Relaxed structures: Cmc21 Si2N2O(110) on P4/mmm Ca3BN3(110)

3 cells of Si2N2O(110) on 2 of Ca3BN3(110), with [001] along [1-10]; the film is strained by +3.5% and +3.4% in the plane and −2.3% along its normal. The learned potential PET-MAD placed the film on the substrate, for up to three pairs of terminations. DFT then relaxed up to 6 Å on each side of the interface, with the rest of the substrate held and the rest of the film rigid, and the same atoms of each slab alone.

The strained slab of Cmc21 Si2N2O(110) alone (48 N, 24 O and 48 Si atoms), relaxed in r2SCAN+rVV10:
120
Lattice="5.0128 0 0 0 16.1975 0 0 0 30.24" pbc="T T F"
N 3.803 5.127 6.775
N 3.803 10.527 6.776
N 3.804 15.926 6.775
Si 0.286 0.108 7.206
Si 0.285 5.507 7.206
Si 0.285 10.907 7.206
O 0.817 1.619 7.318
O 0.816 7.018 7.318
O 0.816 12.417 7.318
N 1.29 4.294 7.83
N 1.289 9.693 7.83
N 1.29 15.093 7.83
Si 3.011 4.559 8.122
Si 3.011 9.958 8.122
Si 3.011 15.357 8.122
Si 0.476 2.848 8.39
Si 0.476 8.247 8.39
Si 0.476 13.646 8.39
N 3.779 3.053 8.693
N 3.779 8.452 8.693
N 3.779 13.851 8.693
O 3.099 0.336 9.298
O 3.099 5.736 9.298
O 3.099 11.135 9.298
Si 2.973 1.904 9.752
N 1.28 2.352 9.84
Si 2.972 7.303 9.752
N 1.279 7.751 9.84
Si 2.973 12.703 9.752
N 1.279 13.151 9.84
N 3.788 2.024 11.277
N 3.788 7.423 11.277
N 3.788 12.822 11.277
Si 0.463 2.44 11.369
Si 0.463 7.839 11.369
Si 0.463 13.238 11.369
O 0.662 3.971 11.905
O 0.662 9.37 11.905
O 0.662 14.769 11.905
N 1.265 1.278 12.405
N 1.265 6.677 12.405
N 1.265 12.076 12.405
Si 2.972 1.534 12.729
Si 2.972 6.934 12.729
Si 2.972 12.333 12.729
Si 0.467 5.22 12.948
Si 0.467 10.619 12.948
Si 0.467 16.018 12.948
N 3.773 0.079 13.274
N 3.773 5.478 13.274
N 3.773 10.877 13.274
O 3.169 2.782 13.774
O 3.169 8.181 13.774
O 3.169 13.58 13.774
Si 2.974 4.319 14.312
Si 2.974 9.718 14.312
Si 2.974 15.117 14.312
N 1.28 4.734 14.404
N 1.28 10.133 14.404
N 1.28 15.532 14.404
N 3.785 4.433 15.837
N 3.785 9.832 15.837
N 3.785 15.231 15.837
Si 0.466 4.847 15.928
Si 0.466 10.246 15.928
Si 0.466 15.645 15.928
O 0.662 0.983 16.468
O 0.662 6.382 16.468
O 0.662 11.781 16.468
N 1.265 3.689 16.968
N 1.265 9.088 16.968
N 1.265 14.487 16.968
Si 2.972 3.945 17.292
Si 2.972 9.344 17.292
Si 2.972 14.744 17.292
Si 0.467 2.232 17.511
Si 0.467 7.631 17.511
Si 0.467 13.03 17.511
N 3.773 2.489 17.837
N 3.773 7.889 17.837
N 3.773 13.288 17.837
O 3.169 5.192 18.337
O 3.169 10.592 18.337
O 3.169 15.991 18.337
Si 2.972 1.327 18.871
Si 2.972 6.727 18.871
Si 2.972 12.126 18.871
N 1.284 1.736 18.96
N 1.284 7.136 18.96
N 1.284 12.535 18.96
N 3.788 1.418 20.397
N 3.788 6.817 20.397
N 3.788 12.216 20.397
Si 0.467 1.857 20.484
Si 0.467 7.257 20.484
Si 0.467 12.656 20.484
O 0.602 3.42 20.949
O 0.602 8.819 20.949
O 0.602 14.219 20.949
N 1.274 0.707 21.537
N 1.274 6.106 21.537
N 1.274 11.505 21.537
Si 2.984 0.917 21.846
Si 2.984 6.316 21.846
Si 2.984 11.715 21.846
Si 0.506 4.607 22.116
Si 0.506 10.006 22.116
Si 0.506 15.405 22.116
N 3.799 4.868 22.399
N 3.799 10.267 22.399
N 3.799 15.667 22.399
O 3.317 2.15 22.916
O 3.317 7.549 22.916
O 3.317 12.948 22.916
Si 2.791 3.663 23.023
Si 2.791 9.062 23.023
Si 2.791 14.461 23.023
N 1.3 4.048 23.469
N 1.3 9.447 23.469
N 1.3 14.847 23.469
